Relaxed crystal structures

Lu2PdO4 (P21/c), relaxed in r2SCAN:
{"group": "P2_1/c", "cell": {"a": 3.441, "b": 8.844, "c": 6.724, "beta": 115.1}, "sites": [["Lu", "4e", 0.331, 0.3406, 0.0881], ["Pd", "2a", 0, 0, 0], ["O", "4e", 0.0935, -0.0077, 0.3184], ["O", "4e", 0.7157, 0.2108, 0.9439]]}

NaLaPdO3 (P-1), relaxed in r2SCAN:
{"group": "P-1", "cell": {"a": 3.933, "b": 5.992, "c": 7.732, "alpha": 97.9, "beta": 103.07, "gamma": 81.46}, "sites": [["Na", "2i", 0.747, 0.6267, 0.1072], ["La", "2i", 0.7688, 0.2468, 0.4927], ["Pd", "2i", 0.2077, 0.0679, 0.1785], ["O", "2i", 0.1636, 0.7817, 0.0083], ["O", "2i", 0.6168, 0.8823, 0.346], ["O", "2i", 0.196, 0.3849, 0.3397]]}
